Relaxed structures: F-43m GaP(100) on I-42m Ag2ZnSnS4(001)

2 cells of GaP(100) on 1 of Ag2ZnSnS4(001), with [001] along [100]; the film is strained by +0.3% and +0.3% in the plane and −0.3% along its normal. The learned potential PET-MAD placed the film on the substrate, for up to three pairs of terminations. DFT then relaxed up to 6 Å on each side of the interface, with the rest of the substrate held and the rest of the film rigid, and the same atoms of each slab alone.

The strained slab of F-43m GaP(100) alone (14 Ga and 14 P atoms), relaxed in r2SCAN+rVV10:
28
Lattice="5.4507 0 0 0 5.4507 0 0 0 30.24" pbc="T T F"
Ga 2.726 5.439 6.689
P 1.19 1.528 6.88
P 4.266 3.902 6.879
Ga 2.729 2.714 8.326
Ga 0.002 5.439 8.326
P 4.092 1.352 9.701
P 1.364 4.075 9.701
Ga 0.003 2.713 11.055
Ga 2.728 5.438 11.054
P 1.366 1.35 12.41
P 4.091 4.075 12.41
Ga 2.728 2.712 13.765
Ga 0.003 5.438 13.765
P 4.091 1.35 15.12
P 1.366 4.075 15.12
Ga 0.003 2.712 16.475
Ga 2.728 5.438 16.475
P 1.366 1.35 17.83
P 4.091 4.075 17.83
Ga 2.731 2.711 19.188
Ga 0.007 5.435 19.18
P 4.094 1.342 20.531
P 1.364 4.073 20.531
Ga 0.004 2.708 21.911
Ga 2.73 5.43 21.915
P 1.542 1.52 23.354
P 3.92 3.894 23.358
Ga 0 5.438 23.483

The interface (8 Ag, 14 Ga, 14 P, 16 S, 4 Sn and 4 Zn atoms), relaxed in r2SCAN+rVV10:
60
Lattice="5.4507 0 0 0 5.4507 0 0 0 56" pbc="T T F"
Ag 2.716 0.005 6.598
S 1.13 1.625 7.009
S 4.308 3.839 7.005
Zn 2.724 2.728 8.396
Sn 5.448 0.004 8.454
S 4.025 1.396 9.844
S 1.421 4.066 9.843
Ag 2.725 0 11.485
Ag 0 2.725 11.485
S 1.328 1.328 13.124
S 4.122 4.122 13.124
Zn 0 0 14.523
Sn 2.725 2.725 14.523
S 4.122 1.328 15.922
S 1.328 4.122 15.922
Ag 2.725 0 17.561
Ag 0 2.725 17.561
S 1.397 1.397 19.2
S 4.054 4.054 19.2
Sn 0 0 20.599
Zn 2.725 2.725 20.599
S 4.054 1.397 21.998
S 1.397 4.054 21.998
Ag 2.725 0 23.637
Ag 0 2.725 23.637
S 1.35 1.37 25.277
S 4.196 4.195 25.271
Zn 0.001 0.102 26.707
Sn 2.781 2.788 26.65
S 4.068 1.35 28.02
S 1.726 4.526 28.139
Ag 5.032 2.15 30.107
P 1.295 3.865 30.162
Ga 0.206 0.182 31.515
Ga 3.046 2.808 31.539
P 1.69 1.448 32.892
P 4.389 4.214 32.9
Ga 0.337 2.853 34.233
Ga 3.064 0.141 34.278
P 4.433 1.503 35.623
P 1.693 4.217 35.609
Ga 0.337 0.135 36.969
Ga 3.062 2.86 36.969
P 1.7 1.498 38.324
P 4.425 4.223 38.324
Ga 3.062 0.135 39.679
Ga 0.337 2.86 39.679
P 4.425 1.498 41.035
P 1.7 4.223 41.035
Ga 0.337 0.135 42.39
Ga 3.062 2.86 42.39
P 1.698 1.498 43.722
P 4.423 4.226 43.753
Ga 3.043 0.157 45.094
Ga 0.355 2.843 45.087
P 4.427 1.502 46.465
P 1.699 4.219 46.465
Ga 3.396 3.192 47.746
Ga 0.01 5.256 47.739
P 4.391 4.268 49.433

The strained slab of F-43m GaP(100) alone (14 Ga and 14 P atoms), relaxed in r2SCAN+rVV10:
28
Lattice="5.4507 0 0 0 5.4507 0 0 0 33.6" pbc="T T F"
P 1.72 4.303 7.039
Ga 2.749 3.295 8.725
Ga 0.713 5.332 8.726
P 1.732 1.587 10.006
P 4.455 4.315 10.005
Ga 3.104 0.236 11.382
Ga 0.353 2.937 11.379
P 4.454 1.587 12.744
P 1.728 4.311 12.73
Ga 0.365 0.223 14.09
Ga 3.09 2.948 14.09
P 1.727 1.585 15.445
P 4.453 4.311 15.445
Ga 3.09 0.223 16.8
Ga 0.365 2.948 16.8
P 4.453 1.585 18.155
P 1.727 4.311 18.155
Ga 0.365 0.223 19.511
Ga 3.09 2.948 19.511
P 1.726 1.585 20.843
P 4.45 4.313 20.873
Ga 3.071 0.245 22.215
Ga 0.383 2.931 22.208
P 4.455 1.589 23.586
P 1.727 4.307 23.586
Ga 3.424 3.28 24.867
Ga 0.038 5.344 24.86
P 4.419 4.356 26.553
